Relaxed surfaces of Zn5Te4S (P3m1)

Miller indices refer to the conventional cell with roughly a = 4.2 Å, c = 34.6 Å. A slab's termination, or an adsorbate's site, needn't be the most stable one. Unless it was free, the lattice is the bulk crystal's, which may come from another functional.

A (11-20) slab (10 S, 40 Te and 50 Zn atoms), relaxed in r2SCAN+rVV10:
100
Lattice="7.2729 0 0 0 34.4809 0 0 0 22.658" pbc="T T F"
Te 2.553 13.975 6.829
Te 7.137 17.548 6.814
Te 2.586 21.088 6.813
Te 7.157 24.643 6.813
Te 2.575 28.239 6.83
Te 7.124 3.899 6.934
Te 7.114 10.402 6.853
Te 7.157 31.836 6.892
Zn 0.385 12.814 7.543
Zn 2.025 16.383 7.529
Zn 0.414 19.945 7.525
Zn 2.049 23.487 7.524
Zn 0.428 27.042 7.524
S 2.348 0.592 7.554
S 2.325 7.13 7.561
Zn 2.041 30.644 7.561
Zn 1.969 9.331 7.723
Zn 1.981 2.795 7.751
Zn 0.304 6.187 8.014
Zn 0.341 34.105 7.996
Zn 6.122 9.571 9.141
Zn 3.586 13.214 9.107
Zn 6.13 16.741 9.089
Zn 3.594 20.274 9.087
Zn 6.139 23.823 9.082
Zn 3.593 27.369 9.079
Zn 6.166 30.877 9.109
Zn 6.151 2.932 9.168
Te 3.668 10.563 9.202
Te 6.078 14.079 9.166
Te 3.632 17.611 9.159
Te 6.086 21.16 9.163
Te 3.646 24.705 9.161
Te 6.093 28.231 9.17
Te 3.694 31.775 9.206
Te 3.722 3.936 9.251
S 6.027 0.596 9.408
Zn 3.611 6.575 9.409
S 6.011 7.225 9.406
Zn 3.616 34.428 9.383
S 2.405 0.597 11.329
Zn 2.499 2.936 11.329
Te 0.057 3.927 11.329
Zn 0.006 6.602 11.329
S 2.391 7.267 11.329
Zn 2.46 9.616 11.329
Te 7.267 10.54 11.329
Zn 7.266 13.186 11.329
Te 2.458 14.092 11.329
Zn 2.438 16.737 11.329
Te 7.239 17.625 11.329
Zn 0.008 20.274 11.329
Te 2.483 21.157 11.329
Zn 2.458 23.808 11.329
Te 7.253 24.684 11.329
Zn 0.008 27.327 11.329
Te 2.48 28.209 11.329
Zn 2.49 30.842 11.329
Te 0.033 31.772 11.329
Zn 0.015 34.437 11.329
S 6.027 0.596 13.25
Zn 3.611 6.575 13.249
S 6.011 7.225 13.252
Zn 3.616 34.428 13.275
Te 3.722 3.936 13.407
Zn 6.151 2.932 13.49
Zn 6.122 9.571 13.517
Te 3.668 10.563 13.456
Te 6.078 14.079 13.492
Te 3.632 17.611 13.499
Te 6.086 21.16 13.495
Te 3.646 24.705 13.497
Te 6.093 28.231 13.488
Zn 6.166 30.877 13.549
Te 3.694 31.775 13.452
Zn 3.586 13.214 13.551
Zn 6.13 16.741 13.569
Zn 3.594 20.274 13.571
Zn 6.139 23.823 13.576
Zn 3.593 27.369 13.579
Zn 0.304 6.187 14.644
Zn 0.341 34.105 14.662
Zn 1.981 2.795 14.907
Zn 1.969 9.331 14.935
S 2.348 0.592 15.104
S 2.325 7.13 15.097
Zn 0.385 12.814 15.115
Zn 2.025 16.383 15.129
Zn 0.414 19.945 15.133
Zn 2.049 23.487 15.134
Zn 0.428 27.042 15.134
Zn 2.041 30.644 15.097
Te 7.124 3.899 15.724
Te 7.114 10.402 15.805
Te 2.553 13.975 15.83
Te 7.137 17.548 15.844
Te 2.586 21.088 15.845
Te 7.157 24.643 15.845
Te 2.575 28.239 15.828
Te 7.157 31.836 15.766

A (21-30) slab (16 S, 64 Te and 80 Zn atoms), relaxed in r2SCAN+rVV10 with the first 60 atoms held:
160
Lattice="11.1095 0 0 0 34.4809 0 0 0 24.3393" pbc="T T F"
S 5.555 0.575 10.337
Zn 5.555 2.903 10.337
S 5.555 7.098 10.337
Zn 5.555 9.424 10.337
Te 5.555 13.958 10.337
Zn 5.555 16.583 10.337
Te 5.555 21.104 10.337
Zn 5.555 23.73 10.337
Te 5.555 28.25 10.337
Zn 5.555 30.877 10.337
Te 10.316 3.865 11.253
Zn 10.316 6.504 11.253
Te 10.316 10.388 11.253
Zn 10.316 13.012 11.253
Te 10.316 17.531 11.253
Zn 10.316 20.156 11.253
Te 10.316 24.677 11.253
Zn 10.316 27.303 11.253
Te 10.316 31.821 11.253
Zn 10.316 34.462 11.253
S 1.587 0.575 11.712
Zn 1.587 2.903 11.712
S 1.587 7.098 11.712
Zn 1.587 9.424 11.712
Te 1.587 13.958 11.712
Zn 1.587 16.583 11.712
Te 1.587 21.104 11.712
Zn 1.587 23.73 11.712
Te 1.587 28.25 11.712
Zn 1.587 30.877 11.712
Te 6.348 3.865 12.628
Zn 6.348 6.504 12.628
Te 6.348 10.388 12.628
Zn 6.348 13.012 12.628
Te 6.348 17.531 12.628
Zn 6.348 20.156 12.628
Te 6.348 24.677 12.628
Zn 6.348 27.303 12.628
Te 6.348 31.821 12.628
Zn 6.348 34.462 12.628
S 8.729 0.575 13.086
Zn 8.729 2.903 13.086
S 8.729 7.098 13.086
Zn 8.729 9.424 13.086
Te 8.729 13.958 13.086
Zn 8.729 16.583 13.086
Te 8.729 21.104 13.086
Zn 8.729 23.73 13.086
Te 8.729 28.25 13.086
Zn 8.729 30.877 13.086
Te 2.381 3.865 14.002
Zn 2.381 6.504 14.002
Te 2.381 10.388 14.002
Zn 2.381 13.012 14.002
Te 2.381 17.531 14.002
Zn 2.381 20.156 14.002
Te 2.381 24.677 14.002
Zn 2.381 27.303 14.002
Te 2.381 31.821 14.002
Zn 2.381 34.462 14.002
Te 10.902 3.845 6.912
Te 10.94 10.294 6.854
Te 10.989 17.439 6.851
Te 10.996 24.582 6.853
Te 10.943 31.796 6.906
Te 2.542 13.871 7.332
Te 2.563 21.023 7.337
Te 2.54 28.202 7.339
Zn 0.288 12.689 7.626
Zn 0.318 19.832 7.63
Zn 0.314 26.977 7.628
Zn 1.874 16.274 7.933
Zn 1.885 23.422 7.938
Zn 1.835 30.598 7.937
S 2.181 0.552 7.978
S 2.186 7.053 7.983
Zn 1.734 2.741 8.096
Zn 0.131 6.096 8.073
Zn 1.768 9.245 8.096
Zn 0.144 34.046 8.069
Te 6.978 3.789 8.308
Te 6.971 10.251 8.274
Te 6.993 17.395 8.281
Te 6.996 24.528 8.279
Te 6.997 31.735 8.31
Zn 9.384 3.013 8.904
Zn 9.407 9.569 8.886
Te 9.531 13.981 8.893
Zn 9.442 16.73 8.864
Te 9.545 21.12 8.884
Zn 9.448 23.867 8.865
Te 9.532 28.252 8.884
Zn 9.416 30.975 8.887
Zn 7.332 12.639 8.995
Zn 7.338 19.789 8.998
Zn 7.326 26.919 9.005
S 9.455 0.62 9.182
Zn 7.356 6.106 9.245
S 9.456 7.159 9.188
Zn 7.35 34.055 9.252
Zn 3.129 13.098 9.756
Te 3.15 17.521 9.822
Zn 3.13 20.204 9.756
Te 3.152 24.678 9.824
Zn 3.126 27.362 9.751
Te 3.162 31.769 9.841
Te 3.183 3.867 9.896
Te 3.169 10.447 9.879
Zn 3.145 6.491 10.014
Zn 3.134 34.424 10.003
S 4.738 0.581 14.282
S 4.74 7.13 14.282
Zn 4.774 2.922 14.542
Te 4.781 13.963 14.506
Te 4.783 21.099 14.511
Te 4.784 28.219 14.515
Zn 4.796 9.482 14.569
Zn 4.806 16.642 14.586
Zn 4.803 23.777 14.58
Zn 4.78 30.881 14.553
Zn 9.62 6.519 15.186
Zn 9.613 34.394 15.178
Zn 0.569 2.612 15.271
Zn 0.523 9.211 15.285
Zn 0.599 16.231 15.35
Zn 0.596 23.36 15.338
Zn 0.646 30.45 15.333
Te 9.501 3.884 15.439
Te 9.469 10.53 15.425
Zn 9.598 13.239 15.489
Te 9.493 17.549 15.458
Zn 9.596 20.296 15.476
Te 9.496 24.69 15.457
Zn 9.595 27.442 15.477
Te 9.523 31.724 15.463
S 0.751 0.45 15.597
S 0.751 7.045 15.589
Zn 6.032 6.093 15.941
Zn 6.031 34.014 15.94
Te 0.951 13.841 16.067
Te 0.937 20.965 16.056
Te 0.949 28.063 16.075
Zn 6.029 12.721 16.409
Zn 6.048 19.857 16.406
Zn 6.049 26.973 16.413
Zn 7.524 2.645 16.521
Zn 7.555 9.217 16.538
S 7.937 0.468 16.722
S 7.937 7.035 16.727
Zn 7.602 16.277 16.719
Zn 7.617 23.398 16.71
Zn 7.566 30.534 16.7
Te 5.321 3.829 16.934
Te 5.339 31.765 16.948
Te 5.32 10.319 17
Te 5.355 17.462 17.008
Te 5.365 24.577 17.007
Te 8.027 13.883 17.5
Te 8.05 21.005 17.49
Te 8.036 28.15 17.491

A (10-10) slab (6 S, 24 Te and 30 Zn atoms), relaxed in r2SCAN+rVV10 with the first 20 atoms held:
60
Lattice="4.199 0 0 0 34.4809 0 0 0 22.7451" pbc="T T F"
Te 2.1 3.865 10.766
Zn 2.1 6.504 10.766
Te 2.1 10.388 10.766
Zn 2.1 13.012 10.766
Te 2.1 17.531 10.766
Zn 2.1 20.156 10.766
Te 2.1 24.677 10.766
Zn 2.1 27.303 10.766
Te 2.1 31.821 10.766
Zn 2.1 34.462 10.766
S 0 0.575 11.979
Zn 0 2.903 11.979
S 0 7.098 11.979
Zn 0 9.424 11.979
Te 0 13.958 11.979
Zn 0 16.583 11.979
Te 0 21.104 11.979
Zn 0 23.73 11.979
Te 0 28.25 11.979
Zn 0 30.877 11.979
Te 0 10.173 6.848
Te 0 17.365 6.844
Te 0 24.544 6.844
Te 0 3.819 6.9
Te 0 31.837 6.899
Zn 0 12.556 7.67
Zn 0 19.745 7.663
Zn 0 26.926 7.654
Zn 0 6.101 7.995
Zn 0 34.114 7.991
Zn 2.1 16.699 8.243
Zn 2.1 23.867 8.24
Zn 2.1 31.038 8.238
Zn 2.1 3.048 8.262
Zn 2.1 9.528 8.265
Te 2.1 13.938 8.27
Te 2.1 21.116 8.278
Te 2.1 28.296 8.274
S 2.1 0.649 8.532
S 2.1 7.123 8.531
Zn 0 34.337 14.23
Zn 0 6.504 14.258
Te 0 10.517 14.433
Te 0 3.837 14.475
Zn 0 13.233 14.525
Te 0 17.563 14.452
Zn 0 20.296 14.509
Te 0 24.648 14.462
Zn 0 27.381 14.496
Te 0 31.658 14.494
Zn 2.1 2.476 14.925
Zn 2.1 9.16 14.939
Zn 2.1 16.225 15.106
Zn 2.1 23.297 15.092
Zn 2.1 30.319 15.102
S 2.1 0.31 15.228
S 2.1 6.991 15.241
Te 2.1 13.858 15.939
Te 2.1 20.928 15.924
Te 2.1 27.958 15.936

A (11-21) slab (10 S, 40 Te and 50 Zn atoms), relaxed in r2SCAN+rVV10 with the first 37 atoms held:
100
Lattice="7.2729 0 0 3.6365 34.5447 0 0 0 24.5787" pbc="T T F"
Te 3.636 31.635 10.369
Zn 3.636 34.27 10.529
S 2.424 0.319 10.565
Zn 2.424 2.642 10.707
Te 7.273 3.603 10.765
Zn 7.273 6.237 10.926
S 2.424 6.83 10.962
Zn 2.424 9.151 11.103
Te 7.273 10.114 11.162
Zn 7.273 12.733 11.321
Te 2.424 13.677 11.379
Zn 2.424 16.298 11.538
Te 7.273 17.243 11.596
Zn 7.273 19.864 11.755
Te 2.424 20.81 11.813
Zn 9.697 23.431 11.973
Te 7.273 24.376 12.03
Zn 7.273 26.998 12.19
Te 9.697 27.943 12.247
Zn 9.697 30.565 12.407
Te 7.273 31.507 12.464
Zn 7.273 34.143 12.625
S 6.061 0.191 12.661
Zn 6.061 2.515 12.802
Te 3.636 3.475 12.861
Zn 3.636 6.109 13.021
S 6.061 6.702 13.057
Zn 6.061 9.024 13.199
Te 3.636 9.986 13.257
Zn 3.636 12.605 13.417
Te 6.061 13.549 13.474
Zn 6.061 16.17 13.634
Te 3.636 17.115 13.691
Zn 3.636 19.736 13.851
Te 6.061 20.682 13.909
Zn 6.061 23.303 14.068
Te 3.636 24.249 14.126
Te 2.701 13.939 6.827
Te 7.171 17.422 7.11
Te 2.548 21.021 7.295
Te 7.141 24.594 7.527
Zn 7.731 13.656 7.74
Zn 2.148 16.345 7.697
Te 9.826 28.167 7.778
Zn 7.66 19.825 7.952
Te 7.131 31.714 8.019
Zn 9.304 23.393 8.159
Zn 7.664 26.957 8.398
Te 3.414 3.685 8.454
S 6.003 0.409 8.748
Zn 9.304 30.53 8.655
Te 3.356 10.134 8.761
Zn 5.573 2.574 9.143
Zn 3.455 12.676 9.14
Zn 7.648 33.952 9.149
S 5.98 6.952 9.161
Te 5.893 13.852 9.352
Zn 6.111 16.563 9.353
Zn 3.997 5.916 9.536
Te 3.637 17.436 9.466
Zn 3.563 20.126 9.531
Zn 5.527 9.109 9.566
Te 6.073 20.945 9.657
Zn 6.141 23.642 9.75
Te 3.632 24.489 9.873
Zn 3.559 27.174 9.981
Te 6.053 28.047 10.109
Zn 6.108 30.718 10.212
Zn 3.563 26.922 14.408
Te 6.064 27.767 14.388
S 2.375 0.065 14.566
Zn 6.137 30.417 14.605
Te 3.66 31.298 14.589
Zn 3.603 33.969 14.567
Te 7.32 3.349 14.928
S 2.397 6.624 14.937
Zn 2.477 2.383 14.994
Zn 7.299 5.996 14.955
Zn 7.68 12.309 15.093
Zn 2.002 15.76 15.226
Te 7.268 9.816 15.391
Zn 7.682 19.33 15.448
Zn 2.518 8.941 15.528
Zn 9.309 22.877 15.654
Te 2.624 13.353 15.762
Zn 7.667 26.424 15.926
Zn 7.598 33.544 15.919
Te 7.103 16.892 15.953
Zn 9.277 30.048 16.149
Te 2.591 20.43 16.177
Zn 3.964 5.569 16.324
Zn 5.583 2.146 16.382
Te 7.125 23.967 16.403
S 9.6 34.476 16.43
Te 9.802 27.59 16.714
S 6.006 6.435 16.809
Zn 5.432 8.607 16.911
Te 7.126 31.21 16.884
Te 3.463 3.21 17.263
Te 3.409 9.709 17.763
